Relaxed crystal structures

GeSiS3 (P21/c), relaxed in r2SCAN+D4:
{"group": "P2_1/c", "cell": {"a": 7.066, "b": 10.569, "c": 6.566, "beta": 107.39}, "sites": [["Ge", "4e", 0.1263, 0.0404, 0.2772], ["Si", "4e", 0.3062, 0.725, 0.4841], ["S", "4e", 0.0481, 0.6641, 0.8966], ["S", "4e", 0.2158, 0.5311, 0.4402], ["S", "4e", 0.506, 0.7373, 0.8024]]}

HgGe15Si16S48 (P1), relaxed in r2SCAN+D4:
{"group": "P1", "cell": {"a": 13.241, "b": 14.196, "c": 13.353, "alpha": 112.86, "beta": 75.87, "gamma": 66.67}, "sites": [["Hg", "1a", 0.158, 0.9023, 0.8851], ["Ge", "1a", 0.8379, 0.0737, 0.1205], ["Ge", "1a", 0.3908, 0.324, 0.1547], ["Ge", "1a", 0.6137, 0.6802, 0.8433], ["Ge", "1a", 0.6591, 0.9228, 0.3809], ["Ge", "1a", 0.3408, 0.078, 0.6172], ["Ge", "1a", 0.8782, 0.3311, 0.6641], ["Ge", "1a", 0.1178, 0.6735, 0.3396], ["Ge", "1a", 0.1586, 0.4248, 0.885], ["Ge", "1a", 0.8405, 0.5739, 0.1185], ["Ge", "1a", 0.3733, 0.8281, 0.156], ["Ge", "1a", 0.6265, 0.1707, 0.8393], ["Ge", "1a", 0.6649, 0.4199, 0.381], ["Ge", "1a", 0.3365, 0.5821, 0.6063], ["Ge", "1a", 0.8879, 0.8245, 0.6558], ["Ge", "1a", 0.111, 0.1797, 0.3482], ["Si", "1a", 0.597, 0.9139, 0.1232], ["Si", "1a", 0.4006, 0.0884, 0.8768], ["Si", "1a", 0.1248, 0.3373, 0.1035], ["Si", "1a", 0.8749, 0.6631, 0.8998], ["Si", "1a", 0.1097, 0.9051, 0.6123], ["Si", "1a", 0.8928, 0.0902, 0.389], ["Si", "1a", 0.6162, 0.3439, 0.6052], ["Si", "1a", 0.3855, 0.6595, 0.3881], ["Si", "1a", 0.6116, 0.4087, 0.1176], ["Si", "1a", 0.3864, 0.5982, 0.8817], ["Si", "1a", 0.1059, 0.841, 0.1149], ["Si", "1a", 0.8922, 0.1529, 0.8963], ["Si", "1a", 0.1017, 0.414, 0.6246], ["Si", "1a", 0.8992, 0.5868, 0.3786], ["Si", "1a", 0.6229, 0.8373, 0.6012], ["Si", "1a", 0.3771, 0.164, 0.3984], ["S", "1a", 0.7765, 0.5774, 0.8855], ["S", "1a", 0.2226, 0.4235, 0.1157], ["S", "1a", 0.3847, 0.1756, 0.7802], ["S", "1a", 0.6123, 0.8271, 0.2199], ["S", "1a", 0.4755, 0.8931, 0.0486], ["S", "1a", 0.5223, 0.1093, 0.9503], ["S", "1a", 0.047, 0.3612, 0.9857], ["S", "1a", 0.9505, 0.6383, 0.0185], ["S", "1a", 0.7601, 0.8534, 0.969], ["S", "1a", 0.2382, 0.1456, 0.0292], ["S", "1a", 0.4703, 0.8982, 0.7659], ["S", "1a", 0.5275, 0.1042, 0.2331], ["S", "1a", 0.2895, 0.5709, 0.3737], ["S", "1a", 0.7136, 0.4305, 0.6208], ["S", "1a", 0.8805, 0.1698, 0.2853], ["S", "1a", 0.1301, 0.8057, 0.6953], ["S", "1a", 0.9836, 0.8899, 0.5432], ["S", "1a", 0.0127, 0.1172, 0.4623], ["S", "1a", 0.5469, 0.3622, 0.4813], ["S", "1a", 0.46, 0.6372, 0.5085], ["S", "1a", 0.2704, 0.8501, 0.4597], ["S", "1a", 0.7264, 0.1546, 0.5417], ["S", "1a", 0.9705, 0.898, 0.288], ["S", "1a", 0.0416, 0.094, 0.7311], ["S", "1a", 0.7903, 0.0706, 0.8833], ["S", "1a", 0.2061, 0.9265, 0.1154], ["S", "1a", 0.3716, 0.6866, 0.7833], ["S", "1a", 0.6203, 0.3264, 0.2181], ["S", "1a", 0.4932, 0.3845, 0.04], ["S", "1a", 0.5098, 0.6172, 0.9529], ["S", "1a", 0.0139, 0.857, 1.0089], ["S", "1a", 0.9687, 0.127, 0.0157], ["S", "1a", 0.7811, 0.3452, 0.9693], ["S", "1a", 0.2296, 0.6486, 0.0343], ["S", "1a", 0.4577, 0.4084, 0.7671], ["S", "1a", 0.5371, 0.6006, 0.2247], ["S", "1a", 0.2786, 0.0787, 0.3862], ["S", "1a", 0.7209, 0.9229, 0.6143], ["S", "1a", 0.8845, 0.6723, 0.2804], ["S", "1a", 0.1162, 0.3266, 0.7212], ["S", "1a", 0.9803, 0.3926, 0.5507], ["S", "1a", 0.0197, 0.6101, 0.4532], ["S", "1a", 0.5458, 0.8616, 0.4833], ["S", "1a", 0.4553, 0.1388, 0.5153], ["S", "1a", 0.265, 0.356, 0.4728], ["S", "1a", 0.7346, 0.646, 0.5297], ["S", "1a", 0.9739, 0.3953, 0.2674], ["S", "1a", 0.0278, 0.6049, 0.7372]]}

ZrGe16Si15S48 (P1), relaxed in r2SCAN+D4:
{"group": "P1", "cell": {"a": 13.398, "b": 14.179, "c": 13.384, "alpha": 112.45, "beta": 74.97, "gamma": 67.08}, "sites": [["Ge", "1a", 0.1588, 0.9246, 0.8816], ["Ge", "1a", 0.8422, 0.0763, 0.1157], ["Ge", "1a", 0.3832, 0.3259, 0.1583], ["Ge", "1a", 0.6066, 0.6802, 0.8363], ["Ge", "1a", 0.6608, 0.9205, 0.3939], ["Ge", "1a", 0.3428, 0.0742, 0.623], ["Ge", "1a", 0.8821, 0.3178, 0.6518], ["Ge", "1a", 0.1219, 0.6748, 0.3398], ["Ge", "1a", 0.1605, 0.4207, 0.8792], ["Ge", "1a", 0.8331, 0.5913, 0.1196], ["Ge", "1a", 0.3774, 0.8207, 0.1484], ["Ge", "1a", 0.619, 0.1758, 0.8426], ["Ge", "1a", 0.6603, 0.4227, 0.3802], ["Ge", "1a", 0.3432, 0.5754, 0.6152], ["Ge", "1a", 0.8892, 0.8219, 0.6544], ["Ge", "1a", 0.1212, 0.1729, 0.3417], ["Zr", "1a", 0.6193, 0.8888, 0.0975], ["Si", "1a", 0.3998, 0.0879, 0.8814], ["Si", "1a", 0.1241, 0.339, 0.1013], ["Si", "1a", 0.8923, 0.6684, 0.8887], ["Si", "1a", 0.1058, 0.9116, 0.6197], ["Si", "1a", 0.8961, 0.0867, 0.3757], ["Si", "1a", 0.6214, 0.3369, 0.6006], ["Si", "1a", 0.3805, 0.6614, 0.3952], ["Si", "1a", 0.6059, 0.4111, 0.1201], ["Si", "1a", 0.3969, 0.5861, 0.8755], ["Si", "1a", 0.1173, 0.8364, 0.1016], ["Si", "1a", 0.8807, 0.1622, 0.8947], ["Si", "1a", 0.1067, 0.404, 0.6178], ["Si", "1a", 0.8988, 0.5885, 0.3766], ["Si", "1a", 0.6248, 0.8371, 0.6094], ["Si", "1a", 0.3831, 0.1567, 0.3948], ["S", "1a", 0.763, 0.6165, 0.9067], ["S", "1a", 0.2228, 0.4239, 0.1143], ["S", "1a", 0.3891, 0.1705, 0.7803], ["S", "1a", 0.6297, 0.8131, 0.2294], ["S", "1a", 0.4675, 0.8875, 0.0303], ["S", "1a", 0.5176, 0.1128, 0.9559], ["S", "1a", 0.0486, 0.3623, 0.9849], ["S", "1a", 0.9614, 0.6386, 0.0089], ["S", "1a", 0.8002, 0.8548, 0.9487], ["S", "1a", 0.2346, 0.1484, 0.0326], ["S", "1a", 0.475, 0.8959, 0.7746], ["S", "1a", 0.5342, 0.1047, 0.238], ["S", "1a", 0.2822, 0.5763, 0.3836], ["S", "1a", 0.7213, 0.4201, 0.6114], ["S", "1a", 0.8846, 0.173, 0.2782], ["S", "1a", 0.1185, 0.8261, 0.7182], ["S", "1a", 0.9888, 0.8876, 0.5436], ["S", "1a", 0.0145, 0.1093, 0.4518], ["S", "1a", 0.5463, 0.3614, 0.4832], ["S", "1a", 0.4564, 0.6368, 0.5124], ["S", "1a", 0.2705, 0.8525, 0.4682], ["S", "1a", 0.7321, 0.1461, 0.5283], ["S", "1a", 0.9653, 0.8966, 0.2665], ["S", "1a", 0.0324, 0.1025, 0.7298], ["S", "1a", 0.7832, 0.0767, 0.8817], ["S", "1a", 0.2102, 0.9259, 0.1184], ["S", "1a", 0.3847, 0.6731, 0.7786], ["S", "1a", 0.6188, 0.3252, 0.2181], ["S", "1a", 0.4876, 0.3878, 0.0457], ["S", "1a", 0.5173, 0.608, 0.9477], ["S", "1a", 0.0463, 0.8605, 0.9819], ["S", "1a", 0.9561, 0.1374, 0.0124], ["S", "1a", 0.77, 0.3537, 0.9692], ["S", "1a", 0.2329, 0.6456, 0.0285], ["S", "1a", 0.4697, 0.3957, 0.7651], ["S", "1a", 0.5316, 0.6022, 0.2301], ["S", "1a", 0.286, 0.0695, 0.3789], ["S", "1a", 0.722, 0.9233, 0.6193], ["S", "1a", 0.8816, 0.6776, 0.2817], ["S", "1a", 0.1124, 0.325, 0.7217], ["S", "1a", 0.9855, 0.3845, 0.5458], ["S", "1a", 0.0182, 0.6117, 0.4497], ["S", "1a", 0.5446, 0.8617, 0.4961], ["S", "1a", 0.4541, 0.1342, 0.516], ["S", "1a", 0.269, 0.3463, 0.4663], ["S", "1a", 0.738, 0.6451, 0.5315], ["S", "1a", 0.9731, 0.3978, 0.2669], ["S", "1a", 0.0431, 0.5922, 0.7175]]}

ZrGe16Si15S48 (P1), relaxed in r2SCAN+rVV10:
{"group": "P1", "cell": {"a": 13.348, "b": 14.151, "c": 13.318, "alpha": 112.71, "beta": 75.5, "gamma": 66.91}, "sites": [["Ge", "1a", 0.1588, 0.9246, 0.8816], ["Ge", "1a", 0.8398, 0.0765, 0.1123], ["Ge", "1a", 0.384, 0.3256, 0.1569], ["Ge", "1a", 0.6001, 0.6806, 0.8326], ["Ge", "1a", 0.6592, 0.92, 0.3902], ["Ge", "1a", 0.3404, 0.0742, 0.6183], ["Ge", "1a", 0.8812, 0.319, 0.651], ["Ge", "1a", 0.1202, 0.6726, 0.3361], ["Ge", "1a", 0.1607, 0.4197, 0.8777], ["Ge", "1a", 0.8312, 0.591, 0.1155], ["Ge", "1a", 0.3781, 0.8236, 0.1499], ["Ge", "1a", 0.617, 0.1744, 0.8383], ["Ge", "1a", 0.6603, 0.4208, 0.3795], ["Ge", "1a", 0.3406, 0.5767, 0.613], ["Ge", "1a", 0.8891, 0.8229, 0.6537], ["Ge", "1a", 0.1169, 0.1716, 0.338], ["Zr", "1a", 0.6221, 0.8806, 0.0874], ["Si", "1a", 0.3981, 0.0877, 0.8792], ["Si", "1a", 0.1221, 0.3385, 0.0994], ["Si", "1a", 0.8931, 0.6707, 0.8862], ["Si", "1a", 0.1054, 0.9115, 0.6168], ["Si", "1a", 0.8929, 0.0866, 0.3757], ["Si", "1a", 0.6182, 0.3366, 0.5995], ["Si", "1a", 0.3804, 0.6609, 0.3929], ["Si", "1a", 0.6055, 0.4105, 0.117], ["Si", "1a", 0.3954, 0.586, 0.8759], ["Si", "1a", 0.1152, 0.8364, 0.1018], ["Si", "1a", 0.8807, 0.1622, 0.8919], ["Si", "1a", 0.1068, 0.403, 0.6131], ["Si", "1a", 0.8974, 0.5875, 0.375], ["Si", "1a", 0.6232, 0.8367, 0.6068], ["Si", "1a", 0.3841, 0.1534, 0.3873], ["S", "1a", 0.7601, 0.6224, 0.9055], ["S", "1a", 0.2204, 0.4244, 0.1138], ["S", "1a", 0.3862, 0.1715, 0.7785], ["S", "1a", 0.6258, 0.8118, 0.2262], ["S", "1a", 0.4633, 0.889, 0.0266], ["S", "1a", 0.5178, 0.1115, 0.9531], ["S", "1a", 0.0476, 0.3607, 0.9808], ["S", "1a", 0.9605, 0.6399, 0.0082], ["S", "1a", 0.8004, 0.8573, 0.9461], ["S", "1a", 0.234, 0.1475, 0.031], ["S", "1a", 0.4724, 0.8953, 0.7708], ["S", "1a", 0.536, 0.0993, 0.231], ["S", "1a", 0.2828, 0.5745, 0.3803], ["S", "1a", 0.7181, 0.4205, 0.6104], ["S", "1a", 0.8807, 0.174, 0.2785], ["S", "1a", 0.119, 0.8254, 0.7154], ["S", "1a", 0.9871, 0.8877, 0.5407], ["S", "1a", 0.0123, 0.1096, 0.452], ["S", "1a", 0.5437, 0.3603, 0.4802], ["S", "1a", 0.4557, 0.6375, 0.5121], ["S", "1a", 0.2694, 0.8524, 0.4647], ["S", "1a", 0.7297, 0.1453, 0.5282], ["S", "1a", 0.9621, 0.8958, 0.2649], ["S", "1a", 0.0329, 0.1029, 0.7281], ["S", "1a", 0.7837, 0.0755, 0.8773], ["S", "1a", 0.2064, 0.9284, 0.1216], ["S", "1a", 0.3822, 0.6744, 0.7796], ["S", "1a", 0.6193, 0.323, 0.2142], ["S", "1a", 0.4856, 0.3881, 0.0429], ["S", "1a", 0.518, 0.6069, 0.9466], ["S", "1a", 0.0459, 0.8596, 0.9794], ["S", "1a", 0.9552, 0.1381, 0.0117], ["S", "1a", 0.7686, 0.3541, 0.966], ["S", "1a", 0.2322, 0.6454, 0.0294], ["S", "1a", 0.4662, 0.3955, 0.7637], ["S", "1a", 0.532, 0.6021, 0.2287], ["S", "1a", 0.2847, 0.0675, 0.3739], ["S", "1a", 0.72, 0.9239, 0.618], ["S", "1a", 0.8797, 0.6772, 0.28], ["S", "1a", 0.1134, 0.3234, 0.7172], ["S", "1a", 0.9821, 0.386, 0.5437], ["S", "1a", 0.0179, 0.6104, 0.4482], ["S", "1a", 0.5434, 0.8607, 0.4919], ["S", "1a", 0.4528, 0.1339, 0.5124], ["S", "1a", 0.268, 0.3441, 0.4594], ["S", "1a", 0.737, 0.6444, 0.5302], ["S", "1a", 0.9707, 0.3963, 0.264], ["S", "1a", 0.0449, 0.5917, 0.7144]]}

TiGe16Si15S48 (P1), relaxed in r2SCAN+D4:
{"group": "P1", "cell": {"a": 13.294, "b": 14.168, "c": 13.304, "alpha": 112.64, "beta": 75.44, "gamma": 67.11}, "sites": [["Ge", "1a", 0.1588, 0.9246, 0.8816], ["Ge", "1a", 0.8405, 0.0783, 0.1153], ["Ge", "1a", 0.3823, 0.3285, 0.1582], ["Ge", "1a", 0.6162, 0.6757, 0.8375], ["Ge", "1a", 0.6614, 0.9232, 0.39], ["Ge", "1a", 0.3398, 0.079, 0.6166], ["Ge", "1a", 0.8834, 0.3255, 0.6563], ["Ge", "1a", 0.1173, 0.6765, 0.3392], ["Ge", "1a", 0.16, 0.4237, 0.8808], ["Ge", "1a", 0.837, 0.5851, 0.1152], ["Ge", "1a", 0.383, 0.8248, 0.1513], ["Ge", "1a", 0.6159, 0.1772, 0.8407], ["Ge", "1a", 0.6597, 0.4257, 0.3812], ["Ge", "1a", 0.3412, 0.5775, 0.6143], ["Ge", "1a", 0.8847, 0.8264, 0.6561], ["Ge", "1a", 0.1192, 0.1752, 0.3399], ["Ti", "1a", 0.6084, 0.9135, 0.1122], ["Si", "1a", 0.3949, 0.0905, 0.8799], ["Si", "1a", 0.1195, 0.3413, 0.1031], ["Si", "1a", 0.8849, 0.6623, 0.8889], ["Si", "1a", 0.1045, 0.913, 0.6185], ["Si", "1a", 0.8963, 0.0897, 0.3772], ["Si", "1a", 0.6206, 0.3402, 0.6024], ["Si", "1a", 0.3798, 0.6633, 0.3936], ["Si", "1a", 0.6048, 0.4134, 0.1187], ["Si", "1a", 0.3952, 0.5896, 0.877], ["Si", "1a", 0.1179, 0.8392, 0.1023], ["Si", "1a", 0.8796, 0.1633, 0.8938], ["Si", "1a", 0.1065, 0.4095, 0.6177], ["Si", "1a", 0.8949, 0.591, 0.3782], ["Si", "1a", 0.6194, 0.8402, 0.6062], ["Si", "1a", 0.382, 0.164, 0.3954], ["S", "1a", 0.7818, 0.5806, 0.8812], ["S", "1a", 0.2185, 0.4267, 0.1158], ["S", "1a", 0.3823, 0.1755, 0.7806], ["S", "1a", 0.6305, 0.8237, 0.2174], ["S", "1a", 0.4797, 0.8871, 0.0354], ["S", "1a", 0.5142, 0.1151, 0.9549], ["S", "1a", 0.0433, 0.3656, 0.9852], ["S", "1a", 0.9579, 0.6394, 0.0101], ["S", "1a", 0.7824, 0.8492, 0.9494], ["S", "1a", 0.2302, 0.1504, 0.032], ["S", "1a", 0.4688, 0.8992, 0.7714], ["S", "1a", 0.5313, 0.1146, 0.2376], ["S", "1a", 0.2813, 0.5776, 0.381], ["S", "1a", 0.7194, 0.4256, 0.615], ["S", "1a", 0.8832, 0.1757, 0.2789], ["S", "1a", 0.1175, 0.8268, 0.7167], ["S", "1a", 0.9853, 0.8898, 0.5429], ["S", "1a", 0.0162, 0.1123, 0.4523], ["S", "1a", 0.5454, 0.364, 0.4833], ["S", "1a", 0.4555, 0.6394, 0.5124], ["S", "1a", 0.2688, 0.8543, 0.4663], ["S", "1a", 0.732, 0.1495, 0.5303], ["S", "1a", 0.9657, 0.8995, 0.2674], ["S", "1a", 0.0319, 0.1038, 0.7292], ["S", "1a", 0.7811, 0.0777, 0.8808], ["S", "1a", 0.2147, 0.926, 0.1162], ["S", "1a", 0.3822, 0.6761, 0.7791], ["S", "1a", 0.6178, 0.3278, 0.2174], ["S", "1a", 0.4851, 0.39, 0.044], ["S", "1a", 0.5161, 0.6114, 0.9508], ["S", "1a", 0.0435, 0.863, 0.9827], ["S", "1a", 0.9552, 0.1391, 0.0127], ["S", "1a", 0.7691, 0.3543, 0.9665], ["S", "1a", 0.231, 0.6483, 0.0294], ["S", "1a", 0.468, 0.3989, 0.7663], ["S", "1a", 0.5317, 0.6044, 0.2289], ["S", "1a", 0.286, 0.0755, 0.3792], ["S", "1a", 0.7177, 0.9263, 0.6175], ["S", "1a", 0.8805, 0.6782, 0.2807], ["S", "1a", 0.1177, 0.3248, 0.7174], ["S", "1a", 0.9864, 0.3872, 0.543], ["S", "1a", 0.0151, 0.6141, 0.4523], ["S", "1a", 0.5425, 0.8636, 0.4883], ["S", "1a", 0.4568, 0.1386, 0.5146], ["S", "1a", 0.2687, 0.3537, 0.4675], ["S", "1a", 0.7321, 0.649, 0.5317], ["S", "1a", 0.9678, 0.4004, 0.2681], ["S", "1a", 0.0389, 0.598, 0.7242]]}

HfGe16Si15S48 (P1), relaxed in r2SCAN+D4:
{"group": "P1", "cell": {"a": 13.339, "b": 14.19, "c": 13.353, "alpha": 112.46, "beta": 75.25, "gamma": 67.05}, "sites": [["Ge", "1a", 0.1588, 0.9246, 0.8816], ["Ge", "1a", 0.841, 0.0799, 0.1158], ["Ge", "1a", 0.3818, 0.33, 0.1593], ["Ge", "1a", 0.6142, 0.6761, 0.835], ["Ge", "1a", 0.6633, 0.9208, 0.393], ["Ge", "1a", 0.3415, 0.0792, 0.6209], ["Ge", "1a", 0.884, 0.3221, 0.6536], ["Ge", "1a", 0.1189, 0.6779, 0.3398], ["Ge", "1a", 0.159, 0.4237, 0.8813], ["Ge", "1a", 0.8334, 0.5894, 0.1179], ["Ge", "1a", 0.3791, 0.8211, 0.1467], ["Ge", "1a", 0.6169, 0.1773, 0.8426], ["Ge", "1a", 0.6604, 0.4262, 0.3807], ["Ge", "1a", 0.3421, 0.5778, 0.6133], ["Ge", "1a", 0.888, 0.8251, 0.655], ["Ge", "1a", 0.1221, 0.1757, 0.3409], ["Hf", "1a", 0.6062, 0.913, 0.1128], ["Si", "1a", 0.3968, 0.0906, 0.8823], ["Si", "1a", 0.1213, 0.3417, 0.1031], ["Si", "1a", 0.8862, 0.6638, 0.8885], ["Si", "1a", 0.1056, 0.9134, 0.6186], ["Si", "1a", 0.8975, 0.0894, 0.3759], ["Si", "1a", 0.6215, 0.3399, 0.6013], ["Si", "1a", 0.3805, 0.664, 0.3936], ["Si", "1a", 0.6055, 0.4138, 0.119], ["Si", "1a", 0.3948, 0.5887, 0.8751], ["Si", "1a", 0.1161, 0.8385, 0.1009], ["Si", "1a", 0.8803, 0.1636, 0.894], ["Si", "1a", 0.1056, 0.4092, 0.6198], ["Si", "1a", 0.8962, 0.5917, 0.3783], ["Si", "1a", 0.6215, 0.8405, 0.6096], ["Si", "1a", 0.3819, 0.1673, 0.4009], ["S", "1a", 0.7763, 0.5898, 0.8876], ["S", "1a", 0.2199, 0.4271, 0.1154], ["S", "1a", 0.3853, 0.1745, 0.7824], ["S", "1a", 0.6314, 0.8184, 0.2244], ["S", "1a", 0.4721, 0.8867, 0.0308], ["S", "1a", 0.5151, 0.1157, 0.9575], ["S", "1a", 0.0452, 0.3652, 0.9861], ["S", "1a", 0.9579, 0.6393, 0.0095], ["S", "1a", 0.7894, 0.8502, 0.9465], ["S", "1a", 0.2316, 0.1513, 0.0339], ["S", "1a", 0.4718, 0.8992, 0.7747], ["S", "1a", 0.531, 0.122, 0.2459], ["S", "1a", 0.2818, 0.5789, 0.3817], ["S", "1a", 0.7209, 0.4242, 0.6136], ["S", "1a", 0.8848, 0.1755, 0.2779], ["S", "1a", 0.1187, 0.8271, 0.7165], ["S", "1a", 0.9872, 0.8901, 0.543], ["S", "1a", 0.0175, 0.1113, 0.4507], ["S", "1a", 0.5464, 0.3648, 0.4833], ["S", "1a", 0.4566, 0.6392, 0.5114], ["S", "1a", 0.27, 0.8549, 0.467], ["S", "1a", 0.7334, 0.1494, 0.5291], ["S", "1a", 0.9648, 0.8999, 0.267], ["S", "1a", 0.0322, 0.104, 0.7292], ["S", "1a", 0.7824, 0.078, 0.8815], ["S", "1a", 0.2116, 0.9259, 0.1149], ["S", "1a", 0.3823, 0.6756, 0.7779], ["S", "1a", 0.6187, 0.3287, 0.2179], ["S", "1a", 0.4863, 0.3901, 0.0447], ["S", "1a", 0.5155, 0.6104, 0.9483], ["S", "1a", 0.0427, 0.863, 0.9818], ["S", "1a", 0.9562, 0.1392, 0.012], ["S", "1a", 0.7697, 0.3546, 0.9668], ["S", "1a", 0.2307, 0.6478, 0.0276], ["S", "1a", 0.4689, 0.3982, 0.7647], ["S", "1a", 0.5317, 0.6046, 0.2284], ["S", "1a", 0.2908, 0.0742, 0.3772], ["S", "1a", 0.7195, 0.9263, 0.6198], ["S", "1a", 0.8798, 0.6795, 0.2818], ["S", "1a", 0.1151, 0.3259, 0.7201], ["S", "1a", 0.9875, 0.3859, 0.5436], ["S", "1a", 0.0166, 0.6147, 0.4511], ["S", "1a", 0.5428, 0.8647, 0.4943], ["S", "1a", 0.4561, 0.1397, 0.5187], ["S", "1a", 0.2672, 0.3556, 0.4715], ["S", "1a", 0.7348, 0.6489, 0.5328], ["S", "1a", 0.97, 0.4012, 0.2688], ["S", "1a", 0.0391, 0.597, 0.723]]}

CdGe15Si16S48 (P1), relaxed in r2SCAN+D4:
{"group": "P1", "cell": {"a": 13.212, "b": 14.207, "c": 13.295, "alpha": 113.06, "beta": 76.31, "gamma": 66.59}, "sites": [["Cd", "1a", 0.1629, 0.9106, 0.9043], ["Ge", "1a", 0.8365, 0.0753, 0.1181], ["Ge", "1a", 0.3903, 0.3247, 0.1565], ["Ge", "1a", 0.614, 0.675, 0.839], ["Ge", "1a", 0.6594, 0.9225, 0.3802], ["Ge", "1a", 0.341, 0.0779, 0.6156], ["Ge", "1a", 0.8804, 0.3296, 0.6639], ["Ge", "1a", 0.1172, 0.6753, 0.3429], ["Ge", "1a", 0.1585, 0.4246, 0.8867], ["Ge", "1a", 0.8397, 0.5741, 0.1178], ["Ge", "1a", 0.3739, 0.8291, 0.1538], ["Ge", "1a", 0.624, 0.1716, 0.8401], ["Ge", "1a", 0.6642, 0.4187, 0.3834], ["Ge", "1a", 0.33, 0.59, 0.6091], ["Ge", "1a", 0.8889, 0.8246, 0.6591], ["Ge", "1a", 0.1095, 0.1807, 0.348], ["Si", "1a", 0.5968, 0.9134, 0.1213], ["Si", "1a", 0.4004, 0.0881, 0.8772], ["Si", "1a", 0.1231, 0.3366, 0.1036], ["Si", "1a", 0.8754, 0.6626, 0.8985], ["Si", "1a", 0.1125, 0.9075, 0.6171], ["Si", "1a", 0.8927, 0.0895, 0.3883], ["Si", "1a", 0.6156, 0.3423, 0.6048], ["Si", "1a", 0.3861, 0.6613, 0.3904], ["Si", "1a", 0.6097, 0.4101, 0.1184], ["Si", "1a", 0.3872, 0.5955, 0.8814], ["Si", "1a", 0.1045, 0.839, 0.112], ["Si", "1a", 0.8906, 0.1556, 0.8978], ["Si", "1a", 0.1027, 0.4135, 0.6234], ["Si", "1a", 0.8997, 0.5863, 0.3791], ["Si", "1a", 0.624, 0.8367, 0.6013], ["Si", "1a", 0.3777, 0.164, 0.3972], ["S", "1a", 0.778, 0.5756, 0.883], ["S", "1a", 0.2212, 0.4225, 0.1165], ["S", "1a", 0.3841, 0.1756, 0.7808], ["S", "1a", 0.6115, 0.8268, 0.2186], ["S", "1a", 0.4757, 0.892, 0.0451], ["S", "1a", 0.5216, 0.1097, 0.9523], ["S", "1a", 0.0455, 0.3607, 0.9849], ["S", "1a", 0.9504, 0.6386, 0.0188], ["S", "1a", 0.76, 0.8526, 0.9675], ["S", "1a", 0.2375, 0.1441, 0.028], ["S", "1a", 0.4708, 0.8976, 0.7655], ["S", "1a", 0.5281, 0.1036, 0.2319], ["S", "1a", 0.2888, 0.5736, 0.3778], ["S", "1a", 0.7135, 0.4291, 0.6218], ["S", "1a", 0.8795, 0.1698, 0.2853], ["S", "1a", 0.136, 0.8173, 0.7095], ["S", "1a", 0.9871, 0.8881, 0.5466], ["S", "1a", 0.0142, 0.1157, 0.4609], ["S", "1a", 0.545, 0.3617, 0.4817], ["S", "1a", 0.4615, 0.638, 0.5106], ["S", "1a", 0.2709, 0.852, 0.4623], ["S", "1a", 0.7278, 0.153, 0.5414], ["S", "1a", 0.9705, 0.897, 0.286], ["S", "1a", 0.0392, 0.0984, 0.733], ["S", "1a", 0.79, 0.0715, 0.8829], ["S", "1a", 0.2036, 0.9267, 0.112], ["S", "1a", 0.372, 0.6844, 0.7844], ["S", "1a", 0.6187, 0.3272, 0.2186], ["S", "1a", 0.4899, 0.386, 0.0414], ["S", "1a", 0.5103, 0.6162, 0.954], ["S", "1a", 0.0165, 0.8562, 1.0023], ["S", "1a", 0.9637, 0.1326, 0.0203], ["S", "1a", 0.7772, 0.3472, 0.9688], ["S", "1a", 0.2297, 0.648, 0.0349], ["S", "1a", 0.4591, 0.4055, 0.7676], ["S", "1a", 0.5359, 0.602, 0.2258], ["S", "1a", 0.279, 0.0788, 0.3846], ["S", "1a", 0.7222, 0.9225, 0.6163], ["S", "1a", 0.8843, 0.6719, 0.2808], ["S", "1a", 0.118, 0.3258, 0.7197], ["S", "1a", 0.9801, 0.3922, 0.5498], ["S", "1a", 0.0202, 0.6102, 0.4548], ["S", "1a", 0.5466, 0.8616, 0.4828], ["S", "1a", 0.4563, 0.1385, 0.5149], ["S", "1a", 0.2653, 0.3558, 0.4716], ["S", "1a", 0.7353, 0.6457, 0.5303], ["S", "1a", 0.973, 0.395, 0.2679], ["S", "1a", 0.0288, 0.6045, 0.7366]]}
